Relaxed structures: ErSb on Cd2SeTe(110)

The contact is strained to fit the semiconductor's face, in one or more orientations, and the learned potential PET-MAD chose the terminations. DFT then relaxed each cell, with the semiconductor's middle held.

A periodic cell with two interfaces (Cd21Er14Sb10Se15Te10), relaxed in r2SCAN:
70
Lattice="4.5008 6.3242 0 -4.5008 6.3242 0 0.0444 -5.1152 38.1308" pbc="T T T"
Cd 0 6.213 0
Te -2.25 7.905 0
Te 2.25 7.905 0
Cd 0 12.537 0
Cd -2.25 3.273 2.25
Cd 2.25 3.273 2.25
Se 0 4.744 2.25
Se 0 11.068 2.25
Cd 0 -0.111 4.5
Cd 0 6.213 4.5
Te -2.25 7.905 4.5
Te 2.25 7.905 4.5
Se -0.037 4.682 6.652
Se 0.03 11.007 6.652
Cd 2.247 3.286 6.777
Cd -2.255 3.169 6.877
Cd 0.128 0.042 8.684
Cd -0.131 6.367 8.682
Te 2.248 7.869 9.246
Te -2.252 8.131 9.153
Se -4.249 5.066 10.996
Se -0.268 5.068 10.995
Cd -2.258 3.095 11.949
Er 2.241 5.884 12.091
Er -2.259 6.715 12.127
Se 2.239 3.15 12.736
Sb -0.038 0.143 14.358
Er 0.015 3.282 14.441
Sb 0.017 6.468 14.357
Er -0.036 9.607 14.44
Sb -2.262 3.294 16.527
Er -2.26 6.433 16.491
Er 2.24 6.472 16.506
Sb 2.24 3.289 16.568
Sb -0.006 0.132 18.642
Sb -0.015 6.457 18.642
Er -0.01 3.294 18.661
Er -0.012 9.618 18.661
Er 2.241 6.451 20.746
Sb -2.261 3.294 20.794
Sb 2.238 3.302 20.81
Er -2.26 6.465 20.753
Er 0.017 -3.027 22.885
Sb 0.009 0.132 22.905
Er -0.034 3.296 22.887
Sb -0.026 6.455 22.903
Se -2.267 3.15 24.835
Se 2.241 3.346 24.821
Er -2.26 0.258 24.99
Er 2.246 0.509 25.022
Se 0.019 0.096 26.762
Se -0.019 6.41 26.762
Cd 0.14 -2.642 26.969
Cd -0.039 3.663 26.962
Te 2.297 2.903 28.905
Te -2.209 2.866 28.963
Cd 0.076 1.106 29.321
Cd 0.016 7.428 29.321
Cd -2.211 4.41 31.322
Cd 2.292 4.386 31.297
Se 0.038 -0.453 31.454
Se 0.044 5.869 31.454
Cd 0.044 1.098 33.631
Te -2.206 2.79 33.631
Te 2.295 2.79 33.631
Cd 0.044 7.422 33.631
Se 0.044 -0.372 35.881
Cd -2.206 4.482 35.881
Cd 2.295 4.482 35.881
Se 0.044 5.953 35.881
